Relaxed structures from a DFT study of Si on Au's site at the top of the slip by 1/6[11-2] on (111) in Au (Fm-3m)

They can include metastable forms and reference structures, such as a clean host or a free molecule. Learned potentials proposed many of the starting structures, and made any amorphous part.

A guest at one site (Au107Si), relaxed in r2SCAN with the slip held:
108
Lattice="8.7494 -5.0515 0 0 10.1029 0 0.802 0.4631 21.5242" pbc="T T T"
Au 5.829 -1.685 1.136
Au 8.75 -1.688 1.144
Au 1.46 0.843 1.146
Au 4.374 0.844 1.146
Au 7.288 0.842 1.138
Au 2.918 3.366 1.146
Au 8.751 3.372 1.147
Au 1.455 5.891 1.136
Au 4.373 5.891 1.138
Au 7.296 5.893 1.147
Au 2.913 8.422 1.144
Au 5.836 3.37 1.151
Au 8.756 -3.37 3.539
Au 4.369 -0.839 3.529
Au 7.283 -0.84 3.512
Au 2.92 1.686 3.537
Au 5.833 1.687 3.531
Au 8.743 1.685 3.512
Au 1.458 4.204 3.529
Au 4.378 4.208 3.531
Au 7.303 4.216 3.545
Au 2.914 6.727 3.512
Au 5.831 6.729 3.512
Au 1.459 9.268 3.539
Au 7.273 -2.52 5.885
Au 2.907 0.006 5.94
Au 5.819 0.005 5.917
Au 8.733 0.012 5.887
Au 1.458 2.514 5.94
Au 4.388 2.533 5.921
Au 7.297 2.539 5.922
Au 2.914 5.037 5.917
Au 5.848 5.05 5.922
Au 1.454 7.558 5.885
Au 4.377 7.557 5.887
Au 8.78 5.069 5.969
Au 8.712 -1.622 8.247
Si 1.442 0.832 8.238
Au 2.951 8.356 8.247
Au 5.833 -1.679 8.294
Au 4.291 0.826 8.319
Au 7.27 0.888 8.3
Au 2.861 3.303 8.319
Au 5.835 3.369 8.318
Au 8.811 3.426 8.323
Au 1.462 5.891 8.294
Au 4.404 5.852 8.3
Au 7.373 5.917 8.323
Au 2.234 -0.334 10.57
Au 0.827 2.101 10.57
Au 8.106 -0.398 10.744
Au 3.708 7.219 10.744
Au 6.63 -2.904 10.751
Au 5.184 -0.379 10.753
Au 6.641 2.133 10.77
Au 3.759 2.171 10.793
Au 8.05 4.648 10.805
Au 2.264 4.679 10.753
Au 5.168 4.685 10.77
Au 0.8 7.194 10.751
Au 5.179 -2.063 13.138
Au 8.113 -2.081 13.103
Au 3.707 0.45 13.109
Au 0.819 0.473 13.085
Au 6.641 0.45 13.146
Au 2.243 2.985 13.109
Au 0.803 5.517 13.138
Au 3.71 5.526 13.146
Au 2.254 8.066 13.103
Au 5.178 2.989 13.17
Au 8.095 2.982 13.163
Au 6.63 5.519 13.163
Au 8.103 -3.747 15.508
Au 3.717 -1.22 15.507
Au 6.639 -1.228 15.516
Au 2.263 1.306 15.497
Au 5.175 1.296 15.52
Au 8.093 1.303 15.528
Au 0.802 3.829 15.507
Au 3.71 3.833 15.52
Au 6.633 3.83 15.537
Au 2.256 6.364 15.516
Au 5.174 6.357 15.528
Au 0.807 8.891 15.508
Au 6.637 -2.908 17.901
Au 2.262 -0.377 17.893
Au 5.176 -0.382 17.898
Au 8.093 -0.38 17.898
Au 0.804 2.148 17.893
Au 3.717 2.146 17.896
Au 6.635 2.144 17.908
Au 2.258 4.674 17.898
Au 5.175 4.674 17.908
Au 8.096 4.674 17.901
Au 0.8 7.202 17.901
Au 3.717 7.199 17.898
Au 5.174 -2.065 20.282
Au 8.095 -2.065 20.283
Au 0.803 0.464 20.282
Au 3.72 0.464 20.282
Au 6.635 0.462 20.284
Au 2.262 2.99 20.282
Au 5.176 2.988 20.288
Au 8.093 2.99 20.288
Au 0.798 5.513 20.282
Au 3.718 5.515 20.284
Au 6.636 5.514 20.288
Au 2.26 8.043 20.283

A guest at one site (Au107Si), relaxed in r2SCAN with the slip held:
108
Lattice="8.7494 -5.0515 0 0 10.1029 0 0.802 0.4631 21.5242" pbc="T T T"
Au 5.832 -1.684 1.138
Au 8.745 -1.682 1.137
Au 1.456 0.841 1.134
Au 4.372 0.844 1.144
Au 7.293 0.843 1.136
Au 2.917 3.365 1.144
Au 5.833 3.367 1.137
Au 8.755 3.367 1.135
Au 1.458 5.893 1.138
Au 4.376 5.894 1.136
Au 7.294 5.898 1.135
Au 2.916 8.415 1.137
Au 8.753 -3.366 3.52
Au 4.369 -0.843 3.513
Au 7.284 -0.834 3.523
Au 2.934 1.694 3.548
Au 5.814 1.698 3.528
Au 8.746 1.684 3.522
Au 1.455 4.205 3.513
Au 4.378 4.186 3.528
Au 7.299 4.214 3.506
Au 2.92 6.725 3.523
Au 5.832 6.732 3.522
Au 1.461 9.263 3.52
Au 7.265 -2.525 5.896
Au 2.906 0.015 5.889
Au 5.79 0.046 5.887
Au 8.739 -0.01 5.9
Au 1.466 2.509 5.889
Au 7.249 2.517 5.903
Au 2.935 4.992 5.887
Au 5.804 5.02 5.903
Au 8.736 5.044 5.897
Au 1.446 7.554 5.896
Au 4.36 7.573 5.9
Si 4.548 2.626 6.166
Au 5.826 -1.67 8.276
Au 8.756 -1.69 8.284
Au 1.432 0.827 8.291
Au 7.306 0.823 8.312
Au 4.366 0.864 8.251
Au 2.931 3.349 8.251
Au 5.847 3.376 8.332
Au 8.754 3.353 8.284
Au 1.467 5.881 8.276
Au 4.365 5.916 8.312
Au 7.281 5.905 8.284
Au 2.914 8.427 8.284
Au 6.63 -2.897 10.741
Au 2.256 -0.377 10.744
Au 5.173 -0.369 10.729
Au 0.801 2.143 10.744
Au 3.718 2.147 10.739
Au 2.267 4.664 10.729
Au 8.087 4.669 10.734
Au 0.806 7.19 10.741
Au 8.1 -0.39 10.755
Au 6.642 2.142 10.767
Au 5.176 4.682 10.767
Au 3.712 7.21 10.755
Au 5.177 -2.062 13.134
Au 8.093 -2.065 13.136
Au 0.799 0.461 13.129
Au 3.719 0.463 13.13
Au 6.634 0.459 13.138
Au 2.261 2.989 13.13
Au 5.175 2.988 13.141
Au 8.098 2.99 13.14
Au 0.803 5.515 13.134
Au 3.715 5.516 13.138
Au 6.638 5.517 13.14
Au 2.258 8.041 13.136
Au 8.096 -3.744 15.519
Au 3.718 -1.221 15.515
Au 6.636 -1.224 15.519
Au 2.26 1.305 15.51
Au 5.177 1.303 15.519
Au 8.093 1.304 15.518
Au 0.802 3.83 15.515
Au 3.717 3.832 15.519
Au 6.635 3.831 15.518
Au 2.258 6.359 15.519
Au 5.176 6.356 15.518
Au 0.805 8.883 15.519
Au 6.636 -2.905 17.899
Au 2.262 -0.378 17.9
Au 5.176 -0.377 17.9
Au 8.093 -0.38 17.899
Au 0.804 2.148 17.9
Au 3.716 2.145 17.898
Au 6.635 2.146 17.9
Au 2.261 4.671 17.9
Au 5.176 4.673 17.9
Au 8.092 4.672 17.897
Au 0.803 7.199 17.899
Au 3.718 7.199 17.899
Au 5.177 -2.062 20.277
Au 8.093 -2.063 20.277
Au 0.8 0.462 20.274
Au 3.721 0.464 20.286
Au 6.634 0.463 20.284
Au 2.262 2.991 20.286
Au 5.176 2.989 20.28
Au 8.093 2.99 20.283
Au 0.802 5.514 20.277
Au 3.718 5.513 20.284
Au 6.636 5.514 20.283
Au 2.26 8.04 20.277

A guest at one site (Au107Si), relaxed in r2SCAN with the slip held:
108
Lattice="8.7494 -5.0515 0 0 10.1029 0 0.802 0.4631 21.5242" pbc="T T T"
Au 5.826 -1.681 1.145
Au 8.738 -1.677 1.129
Au 7.285 0.846 1.146
Au 5.845 3.374 1.129
Au 8.757 3.371 1.144
Au 1.457 5.885 1.145
Au 4.375 5.886 1.146
Au 7.297 5.898 1.144
Au 2.916 8.406 1.129
Au 1.477 0.853 1.164
Au 4.357 0.852 1.167
Au 2.917 3.347 1.167
Au 8.786 -3.368 3.52
Au 4.357 -0.812 3.521
Au 7.291 -0.842 3.52
Si 2.916 1.684 3.526
Au 5.797 1.684 3.523
Au 8.749 1.685 3.52
Au 1.475 4.18 3.521
Au 4.357 4.178 3.523
Au 7.291 4.21 3.521
Au 2.916 6.735 3.52
Au 5.834 6.734 3.52
Au 1.476 9.293 3.52
Au 7.297 -2.53 5.895
Au 2.917 0.02 5.875
Au 5.845 -0.007 5.913
Au 8.756 -0.003 5.896
Au 1.476 2.516 5.875
Au 4.357 2.516 5.881
Au 7.285 2.521 5.898
Au 5.826 5.048 5.898
Au 8.737 5.045 5.915
Au 2.917 5.065 5.913
Au 1.457 7.585 5.895
Au 4.376 7.585 5.896
Au 5.835 -1.687 8.294
Au 8.751 -1.687 8.285
Au 1.461 0.844 8.288
Au 4.373 0.841 8.288
Au 7.295 0.842 8.295
Au 2.915 3.367 8.288
Au 5.832 3.367 8.289
Au 8.748 3.365 8.294
Au 1.456 5.896 8.294
Au 4.376 5.896 8.295
Au 7.289 5.894 8.294
Au 2.915 8.422 8.285
Au 6.635 -2.905 10.748
Au 2.258 -0.379 10.743
Au 5.176 -0.377 10.745
Au 8.096 -0.379 10.745
Au 0.801 2.145 10.743
Au 3.719 2.147 10.745
Au 6.635 2.146 10.745
Au 2.262 4.671 10.745
Au 5.176 4.673 10.745
Au 8.092 4.672 10.749
Au 0.802 7.198 10.748
Au 3.72 7.201 10.745
Au 5.178 -2.064 13.137
Au 8.093 -2.063 13.136
Au 0.802 0.463 13.136
Au 3.719 0.462 13.137
Au 6.635 0.463 13.135
Au 2.259 2.99 13.137
Au 5.176 2.988 13.135
Au 8.094 2.988 13.138
Au 0.802 5.516 13.137
Au 3.719 5.515 13.135
Au 6.635 5.516 13.138
Au 2.26 8.04 13.136
Au 8.093 -3.746 15.52
Au 3.718 -1.22 15.52
Au 6.635 -1.222 15.52
Au 2.259 1.304 15.519
Au 5.178 1.305 15.519
Au 8.094 1.305 15.52
Au 0.803 3.83 15.52
Au 3.719 3.832 15.519
Au 6.633 3.83 15.518
Au 2.259 6.357 15.52
Au 5.177 6.357 15.52
Au 0.802 8.881 15.52
Au 6.634 -2.905 17.899
Au 2.261 -0.378 17.904
Au 5.176 -0.378 17.904
Au 8.093 -0.378 17.901
Au 0.803 2.148 17.904
Au 3.719 2.147 17.9
Au 6.635 2.148 17.904
Au 2.26 4.671 17.904
Au 5.178 4.672 17.904
Au 8.093 4.673 17.899
Au 0.801 7.198 17.899
Au 3.719 7.198 17.901
Au 5.178 -2.067 20.282
Au 8.089 -2.062 20.279
Au 0.806 0.465 20.288
Au 3.719 0.464 20.287
Au 6.631 0.466 20.289
Au 2.262 2.989 20.287
Au 5.175 2.988 20.287
Au 8.097 2.99 20.282
Au 0.799 5.518 20.282
Au 3.719 5.509 20.289
Au 6.638 5.517 20.282
Au 2.259 8.036 20.279

A guest at one site (Au107Si), relaxed in r2SCAN with the slip held:
108
Lattice="8.7494 -5.0515 0 0 10.1029 0 0.802 0.4631 21.5242" pbc="T T T"
Au 5.833 -1.684 1.139
Au 8.766 -1.714 1.139
Si 1.459 0.842 1.141
Au 4.339 0.842 1.141
Au 7.291 0.842 1.14
Au 2.898 3.336 1.141
Au 5.833 3.368 1.14
Au 8.767 3.399 1.138
Au 1.458 5.893 1.139
Au 4.375 5.893 1.14
Au 7.327 5.893 1.138
Au 2.899 8.449 1.139
Au 8.767 -3.378 3.493
Au 4.386 -0.848 3.531
Au 7.298 -0.845 3.515
Au 2.899 1.674 3.496
Au 5.827 1.679 3.516
Au 8.749 1.692 3.514
Au 1.458 4.223 3.531
Au 4.368 4.207 3.516
Au 7.279 4.203 3.532
Au 2.917 6.743 3.515
Au 5.839 6.73 3.514
Au 1.458 9.282 3.493
Au 7.295 -2.528 5.895
Au 2.915 0.001 5.897
Au 5.837 -0.001 5.905
Au 8.747 0.004 5.902
Au 1.458 2.524 5.897
Au 4.372 2.524 5.898
Au 7.288 2.523 5.904
Au 5.829 5.05 5.904
Au 2.918 5.055 5.905
Au 8.751 5.053 5.898
Au 1.458 7.582 5.895
Au 4.377 7.574 5.902
Au 5.833 -1.685 8.291
Au 8.75 -1.684 8.29
Au 1.457 0.841 8.294
Au 4.374 0.84 8.288
Au 7.292 0.843 8.295
Au 2.914 3.368 8.288
Au 5.834 3.368 8.296
Au 8.75 3.368 8.288
Au 1.457 5.894 8.291
Au 4.376 5.894 8.295
Au 7.292 5.893 8.288
Au 2.917 8.42 8.29
Au 6.633 -2.905 10.745
Au 2.262 -0.381 10.749
Au 5.177 -0.377 10.745
Au 8.092 -0.379 10.747
Au 0.801 2.149 10.749
Au 3.719 2.147 10.742
Au 6.637 2.146 10.749
Au 2.262 4.672 10.745
Au 5.177 4.674 10.749
Au 8.093 4.673 10.745
Au 0.801 7.197 10.745
Au 3.718 7.197 10.747
Au 5.177 -2.063 13.137
Au 8.094 -2.064 13.138
Au 0.8 0.462 13.137
Au 3.72 0.463 13.138
Au 6.636 0.463 13.138
Au 2.261 2.99 13.138
Au 5.175 2.988 13.137
Au 8.094 2.988 13.139
Au 0.802 5.514 13.137
Au 3.719 5.516 13.138
Au 6.634 5.515 13.139
Au 2.26 8.041 13.138
Au 8.094 -3.745 15.523
Au 3.718 -1.22 15.522
Au 6.634 -1.221 15.519
Au 2.261 1.305 15.519
Au 5.176 1.306 15.523
Au 8.092 1.304 15.517
Au 0.802 3.83 15.522
Au 3.719 3.83 15.523
Au 6.635 3.831 15.518
Au 2.26 6.356 15.519
Au 5.176 6.356 15.517
Au 0.804 8.883 15.523
Au 6.631 -2.904 17.898
Au 2.26 -0.378 17.906
Au 5.173 -0.376 17.907
Au 8.091 -0.376 17.9
Au 0.803 2.146 17.906
Au 3.717 2.146 17.906
Au 6.639 2.148 17.9
Au 2.261 4.668 17.907
Au 5.18 4.675 17.9
Au 8.096 4.674 17.906
Au 0.801 7.194 17.898
Au 3.72 7.195 17.9
Au 5.17 -2.059 20.288
Au 8.081 -2.056 20.272
Au 0.82 0.474 20.307
Au 3.701 0.473 20.31
Au 6.628 0.467 20.29
Au 2.261 2.968 20.31
Au 5.189 2.996 20.272
Au 8.1 2.992 20.287
Au 0.801 5.507 20.288
Au 3.719 5.507 20.29
Au 6.641 5.519 20.287
Au 2.26 8.027 20.272

A guest at one site (Au107Si), relaxed in r2SCAN with the slip held:
108
Lattice="8.7494 -5.0515 0 0 10.1029 0 0.802 0.4631 21.5242" pbc="T T T"
Au 5.84 -1.687 1.134
Au 8.75 -1.67 1.149
Au 1.44 0.831 1.114
Au 4.369 0.837 1.135
Au 7.291 0.85 1.132
Au 2.909 3.365 1.135
Au 8.749 3.388 1.112
Au 1.459 5.901 1.134
Au 4.381 5.889 1.132
Au 7.309 5.883 1.112
Au 2.928 8.413 1.149
Au 5.821 3.361 1.15
Au 8.749 -3.369 3.515
Au 4.379 -0.843 3.524
Au 7.29 -0.838 3.521
Au 2.913 1.682 3.515
Au 5.83 1.681 3.521
Au 8.749 1.689 3.514
Au 1.459 4.213 3.524
Au 4.371 4.209 3.521
Au 7.293 4.211 3.516
Au 2.919 6.732 3.521
Au 5.837 6.732 3.514
Au 1.457 9.262 3.515
Au 7.292 -2.526 5.899
Au 2.916 -0.001 5.899
Au 5.834 0 5.905
Au 8.749 0.001 5.902
Au 1.457 2.526 5.899
Au 4.375 2.526 5.904
Au 7.29 2.527 5.899
Au 2.917 5.052 5.905
Au 5.833 5.05 5.899
Au 8.749 5.051 5.903
Au 1.458 7.578 5.899
Au 4.375 7.577 5.902
Au 5.833 -1.684 8.293
Au 8.749 -1.685 8.29
Au 1.461 0.844 8.292
Au 4.376 0.841 8.292
Au 7.289 0.841 8.292
Au 2.916 3.37 8.292
Au 5.835 3.369 8.294
Au 8.749 3.366 8.293
Au 1.458 5.894 8.293
Au 4.373 5.892 8.292
Au 7.29 5.894 8.293
Au 2.915 8.419 8.29
Au 6.636 -2.905 10.75
Au 2.261 -0.379 10.747
Au 5.178 -0.378 10.748
Au 8.093 -0.379 10.747
Au 0.802 2.148 10.747
Au 3.717 2.146 10.746
Au 6.635 2.145 10.748
Au 2.262 4.673 10.748
Au 5.175 4.674 10.748
Au 8.09 4.671 10.748
Au 0.803 7.199 10.75
Au 3.718 7.199 10.747
Au 5.176 -2.062 13.138
Au 8.093 -2.064 13.141
Au 0.802 0.463 13.137
Au 3.718 0.464 13.141
Au 6.635 0.462 13.135
Au 2.261 2.988 13.141
Au 5.177 2.989 13.136
Au 8.094 2.989 13.141
Au 0.802 5.514 13.138
Au 3.718 5.515 13.135
Au 6.636 5.515 13.141
Au 2.26 8.041 13.141
Au 8.094 -3.747 15.524
Au 3.715 -1.218 15.526
Au 6.632 -1.218 15.519
Au 2.258 1.304 15.524
Au 5.18 1.306 15.519
Au 8.092 1.301 15.516
Au 0.803 3.826 15.526
Au 3.721 3.833 15.519
Au 6.638 3.833 15.525
Au 2.262 6.353 15.519
Au 5.173 6.357 15.516
Au 0.802 8.884 15.524
Au 6.623 -2.898 17.891
Au 2.243 -0.369 17.928
Au 5.17 -0.375 17.908
Au 8.093 -0.387 17.906
Au 0.802 2.127 17.928
Au 6.642 2.15 17.905
Au 3.73 2.154 17.89
Au 2.261 4.665 17.908
Au 5.183 4.677 17.905
Au 8.112 4.683 17.926
Au 0.802 7.185 17.891
Au 3.712 7.202 17.906
Au 5.177 -2.063 20.282
Au 8.111 -2.093 20.282
Si 0.802 0.463 20.282
Au 3.683 0.464 20.283
Au 6.635 0.464 20.282
Au 2.243 2.958 20.283
Au 5.177 2.989 20.282
Au 8.111 3.02 20.281
Au 0.802 5.515 20.282
Au 3.719 5.514 20.282
Au 6.671 5.514 20.281
Au 2.243 8.07 20.282
